Relaxed surfaces of Hg2CdZnS4 (I-42m)

Miller indices refer to the conventional cell with roughly a = 5.8 Å, c = 11.6 Å. A slab's termination, or an adsorbate's site, needn't be the most stable one. Unless it was free, the lattice is the bulk crystal's, which may come from another functional.

A (110) slab (3 Cd, 6 Hg, 12 S and 3 Zn atoms), relaxed in r2SCAN+rVV10 with the first 8 atoms held:
24
Lattice="7.0238 0 0 -2.3094 6.6333 0 0 0 24.6745" pbc="T T F"
S 5.936 0.773 11.259
Hg 3.512 0 11.381
Hg -1.155 3.317 11.381
S 1.27 4.089 11.503
Cd 0 0 13.416
S 2.337 0.985 13.416
Zn 2.357 3.317 13.416
S 4.552 4.103 13.416
S 1.311 4.061 7.07
S 6.018 0.715 7.3
Hg -0.838 3.119 7.802
Hg 1.493 6.399 7.802
Zn 6.987 0.026 9.277
Cd 2.317 3.345 9.276
S 2.166 0.813 9.363
S 4.659 4.32 9.363
S 1.211 4.132 15.272
S 5.885 0.809 15.542
Hg 3.419 0.044 15.587
Hg 5.797 3.39 15.587
Cd 2.639 3.116 17.044
Zn -2.038 6.44 17.012
S 2.216 0.758 17.684
S 4.727 4.291 17.684

A (001) slab (3 Cd, 6 Hg, 12 S and 3 Zn atoms), relaxed in r2SCAN+rVV10:
24
Lattice="5.7544 0 0 0 5.7544 0 0 0 31.5554" pbc="T T F"
Hg 0 2.877 8.382
S 1.724 1.335 8.631
S 4.03 4.419 8.631
Cd 0 0 10.042
Zn 2.877 2.877 10.017
S 4.254 1.557 11.39
S 1.5 4.198 11.39
Hg 2.877 0 12.851
Hg 0 2.877 12.982
S 1.37 1.332 14.444
S 4.384 4.422 14.444
Zn 0 0 15.778
Cd 2.877 2.877 15.778
S 4.384 1.332 17.111
S 1.37 4.422 17.111
Hg 0 2.877 18.574
Hg 2.877 0 18.704
S 1.5 1.557 20.166
S 4.254 4.198 20.166
Cd 0 0 21.514
Zn 2.877 2.877 21.539
S 4.03 1.335 22.925
S 1.724 4.419 22.925
Hg 0 2.877 23.173

A (114) slab (5 Cd, 10 Hg, 20 S and 5 Zn atoms), relaxed in r2SCAN+rVV10 with the first 16 atoms held:
40
Lattice="8.1379 0 0 4.0689 9.95 0 0 0 24.9155" pbc="T T F"
S 2.157 0.734 10.622
S 5.981 0.734 10.622
Hg 2.034 3.277 10.702
Hg 6.103 3.277 10.702
S 4.069 4.257 11.882
Zn 4.069 6.588 11.872
Cd 8.138 6.588 11.872
S 8.138 4.057 12.022
S 5.981 7.356 12.964
S 10.295 7.356 12.964
Hg 6.103 9.899 13.043
Hg 10.172 9.899 13.043
S 8.138 0.929 14.223
Cd 4.069 3.26 14.214
Zn 8.138 3.26 14.214
S 4.069 0.729 14.363
S 8.045 1.004 7.107
Cd 2.288 1.384 7.163
S 4.522 0.77 7.286
Zn 7.586 3.068 7.82
S 9.728 3.944 8.186
S 5.657 4.097 8.231
Hg 10.544 6.104 8.848
Hg 6.646 6.166 8.828
Cd 8.092 0.003 9.442
Zn 4.098 0.101 9.372
S 8.355 7.633 9.555
S 4.235 7.413 9.674
S 1.898 4.205 15.22
S 6.237 4.206 15.218
Hg 6.103 7.042 15.479
Hg 10.207 7.042 15.472
Cd 4.076 9.679 16.684
Zn 8.144 9.724 16.66
Hg 2.025 2.484 16.787
Hg 6.117 2.486 16.787
S 8.154 7.45 16.755
S 4.082 7.192 16.869
S 2.171 0.482 17.911
S 5.981 0.483 17.909

A (101) slab (6 Cd, 12 Hg, 24 S and 6 Zn atoms), relaxed in r2SCAN+rVV10 with the first 22 atoms held:
48
Lattice="7.0238 0 0 -2.3094 10.4988 0 0 0 29.8048" pbc="T T F"
Hg 1.155 2.635 11.655
Hg 3.512 7.885 11.655
S 5.754 2.242 12.332
S 1.087 7.491 12.332
Zn 4.667 4.212 12.941
Zn 0 9.462 12.941
S 2.471 3.716 13.55
S 4.829 8.965 13.55
Hg 5.821 0.54 14.226
Hg 1.155 5.789 14.226
S 5.754 5.206 14.748
S 1.087 10.456 14.748
Cd 2.309 2.117 15.512
Cd 4.667 7.366 15.512
S -0.027 1.495 16.275
S 2.33 6.744 16.275
Hg 5.821 3.694 16.797
Hg 1.155 8.943 16.797
S 3.397 3.3 17.473
S -1.27 8.55 17.473
Zn 6.976 0.021 18.082
Zn 2.309 5.271 18.082
S 1.359 1.651 7.072
Hg -0.782 10.099 8.143
S -0.026 7.772 8.249
S 4.816 2.368 8.274
Zn -0.014 2.757 8.387
Zn 1.846 8.592 8.896
Hg 3.347 3.949 9.25
S 3.652 9.46 9.629
S 0.99 4.363 9.696
Cd 4.576 1.008 10.447
Cd -0.276 6.488 10.467
S 2.22 0.37 11.053
S 4.508 5.604 11.066
S 2.464 10.006 18.703
S 0.117 4.725 18.759
Hg 3.353 1.526 19.378
Hg -0.948 7.055 19.415
S 3.334 6.582 19.768
S 1.078 0.725 19.994
Cd -0.317 2.706 20.23
Hg 3.902 4.624 20.892
Cd 2.152 8.75 20.968
S 4.606 2.512 21.543
S 0.064 7.45 21.629
Hg -1.745 8.866 22.206
S 3.311 9.912 22.783
